Relaxed surfaces of C3V4Pt2 (P-3m1)

Miller indices refer to the conventional cell with roughly a = 2.9 Å, c = 13.5 Å. A slab's termination, or an adsorbate's site, needn't be the most stable one. Unless it was free, the lattice is the bulk crystal's, which may come from another functional.

A (0001) slab (3 C, 2 Pt and 4 V atoms), relaxed in r2SCAN:
9
Lattice="2.8739 0 0 -1.437 2.4889 0 0 0 25.8552" pbc="T T F"
Pt 0 1.659 7.315
V 0 0 9.385
C 0 1.659 10.461
V 1.437 0.83 11.69
C 0 0 12.928
V 0 1.659 14.166
C 1.437 0.83 15.394
V 0 0 16.471
Pt 1.437 0.83 18.54
